Relaxed structures: Fm-3m BaO(100) on I4/mcm SrS2(001)

5 cells of BaO(100) on 2 of SrS2(001), with [031] along [1-10]; the film is strained by −1.1% and −1.1% in the plane and +1.0% along its normal. The learned potential PET-MAD placed the film on the substrate, for up to three pairs of terminations. DFT then relaxed up to 6 Å on each side of the interface, with the rest of the substrate held and the rest of the film rigid, and the same atoms of each slab alone.

The interface (35 Ba, 35 O, 40 S and 20 Sr atoms), relaxed in r2SCAN+rVV10:
130
Lattice="6.1029 6.1029 0 -6.1029 6.1029 0 0 0 51.84" pbc="T T F"
S -2.317 5.364 6.678
S 3.786 5.364 6.678
S -3.787 6.848 6.678
S 2.316 6.848 6.678
Sr -3.047 3.053 8.302
Sr 0.003 6.098 8.294
Sr -3.047 9.156 8.302
Sr 0.003 12.201 8.294
S 0.743 2.308 10.148
S 0.743 8.41 10.148
S -0.744 3.8 10.155
S -0.744 9.903 10.155
S -3.799 5.358 10.254
S 2.304 5.358 10.254
S -2.304 6.846 10.254
S 3.799 6.846 10.254
Sr 0 0 12.123
Sr -3.051 3.051 12.123
Sr 3.051 3.051 12.123
Sr 0 6.103 12.123
S -0.743 2.308 14.031
S 0.743 3.795 14.031
S -2.308 5.359 14.031
S 3.795 5.359 14.031
S -3.795 6.846 14.031
S 2.308 6.846 14.031
S -0.743 8.411 14.031
S 0.743 9.898 14.031
Sr 0 0 15.94
Sr -3.051 3.051 15.94
Sr 3.051 3.051 15.94
Sr 0 6.103 15.94
S 0.743 2.308 17.849
S -0.743 3.795 17.849
S -3.795 5.359 17.849
S 2.308 5.359 17.849
S -2.308 6.846 17.849
S 3.795 6.846 17.849
S 0.743 8.411 17.849
S -0.743 9.898 17.849
Sr 0 0 19.758
Sr -3.051 3.051 19.758
Sr 3.051 3.051 19.758
Sr 0 6.103 19.758
S -2.313 5.343 21.647
S 3.802 5.358 21.636
S -3.797 6.852 21.635
S 2.309 6.858 21.645
S -0.754 2.308 21.726
S 0.744 3.802 21.717
S -0.749 8.409 21.717
S 0.76 9.891 21.726
Sr 3.048 3.07 23.578
Sr -6.082 6.099 23.579
Sr -0.019 6.106 23.596
Sr 3.054 9.134 23.648
S 2.279 5.356 25.222
S -2.309 6.889 25.226
S -3.814 5.371 25.309
S 3.853 6.803 25.305
Ba 1.272 3.625 28.406
Ba -2.426 4.853 28.362
Ba 2.46 7.229 28.357
Ba -1.236 8.454 28.408
Ba 0.019 12.145 28.356
O -1.175 2.422 28.546
O 1.221 9.65 28.538
O 3.73 4.793 28.636
O 0.018 6.033 28.607
O -3.687 7.274 28.647
O 1.234 3.608 31.127
O -2.432 4.811 31.13
O 2.467 7.269 31.128
O -1.197 8.474 31.131
Ba 1.241 9.7 31.149
O 0.017 12.142 31.122
Ba -1.206 2.382 31.151
Ba 3.69 4.825 31.192
Ba 0.018 6.041 31.183
Ba -3.654 7.257 31.196
O -1.202 2.378 33.977
Ba 1.239 3.599 33.977
Ba -2.422 4.819 33.977
O 3.68 4.82 33.977
O 0.019 6.04 33.977
O -3.643 7.261 33.977
Ba 2.46 7.261 33.977
Ba -1.202 8.481 33.977
O 1.239 9.702 33.977
Ba 0.019 12.143 33.977
Ba -1.202 2.378 36.762
O 1.239 3.599 36.762
O -2.422 4.819 36.762
Ba 3.68 4.82 36.762
Ba 0.019 6.04 36.762
Ba -3.643 7.261 36.762
O 2.46 7.261 36.762
O -1.202 8.481 36.762
Ba 1.239 9.702 36.762
O 0.019 12.143 36.762
O -1.202 2.378 39.547
Ba 1.239 3.599 39.547
Ba -2.422 4.819 39.547
O 3.68 4.82 39.547
O 0.019 6.04 39.547
O -3.643 7.261 39.547
Ba 2.46 7.261 39.547
Ba -1.202 8.481 39.547
O 1.239 9.702 39.547
Ba 0.019 12.143 39.547
Ba -1.2 2.382 42.345
Ba 3.682 4.823 42.345
Ba 0.021 6.043 42.345
Ba -3.641 7.264 42.345
Ba 1.241 9.705 42.345
O 1.235 3.601 42.404
O -2.427 4.822 42.404
O 2.456 7.263 42.404
O -1.206 8.483 42.404
O 0.014 12.145 42.404
O -1.2 2.37 44.95
O 3.682 4.811 44.95
O 0.02 6.032 44.95
O -3.641 7.252 44.95
O 1.241 9.694 44.95
Ba 1.239 3.598 45.102
Ba -2.422 4.819 45.102
Ba 2.46 7.26 45.102
Ba -1.202 8.48 45.102
Ba 0.019 12.142 45.102

The strained slab of Fm-3m BaO(100) alone (35 Ba and 35 O atoms), relaxed in r2SCAN+rVV10:
70
Lattice="6.1029 6.1029 0 -6.1029 6.1029 0 0 0 30.24" pbc="T T F"
Ba 1.239 3.604 6.788
Ba -2.423 4.825 6.788
Ba 2.459 7.266 6.788
Ba -1.202 8.487 6.788
Ba 0.018 12.148 6.788
O -1.201 2.381 6.934
O 3.682 4.822 6.934
O 0.02 6.043 6.934
O -3.642 7.264 6.934
O 1.24 9.705 6.934
Ba -1.202 2.384 9.541
O 1.239 3.605 9.455
O -2.423 4.825 9.455
Ba 3.68 4.825 9.541
Ba 0.019 6.045 9.541
Ba -3.643 7.266 9.541
O 2.46 7.266 9.455
O -1.202 8.487 9.455
Ba 1.239 9.707 9.541
O 0.019 12.149 9.455
O -1.201 2.384 12.335
Ba 1.24 3.605 12.335
Ba -2.422 4.825 12.335
O 3.681 4.825 12.335
O 0.019 6.046 12.335
O -3.642 7.266 12.335
Ba 2.461 7.266 12.335
Ba -1.201 8.487 12.335
O 1.24 9.707 12.335
Ba 0.019 12.149 12.335
Ba -1.201 2.384 15.12
O 1.24 3.605 15.12
O -2.422 4.825 15.12
Ba 3.681 4.825 15.12
Ba 0.019 6.046 15.12
Ba -3.642 7.266 15.12
O 2.461 7.266 15.12
O -1.201 8.487 15.12
Ba 1.24 9.707 15.12
O 0.019 12.149 15.12
O -1.201 2.384 17.905
Ba 1.24 3.605 17.905
Ba -2.422 4.825 17.905
O 3.681 4.825 17.905
O 0.019 6.046 17.905
O -3.642 7.266 17.905
Ba 2.461 7.266 17.905
Ba -1.201 8.487 17.905
O 1.24 9.707 17.905
Ba 0.019 12.149 17.905
Ba -1.199 2.387 20.703
Ba 3.683 4.829 20.703
Ba 0.021 6.049 20.703
Ba -3.64 7.27 20.703
Ba 1.242 9.711 20.703
O 1.236 3.607 20.762
O -2.426 4.827 20.762
O 2.456 7.268 20.762
O -1.206 8.489 20.762
O 0.015 12.151 20.762
O -1.2 2.376 23.309
O 3.683 4.817 23.309
O 0.021 6.038 23.309
O -3.641 7.258 23.309
O 1.242 9.699 23.309
Ba 1.24 3.604 23.46
Ba -2.422 4.824 23.46
Ba 2.461 7.265 23.46
Ba -1.201 8.486 23.46
Ba 0.019 12.148 23.46
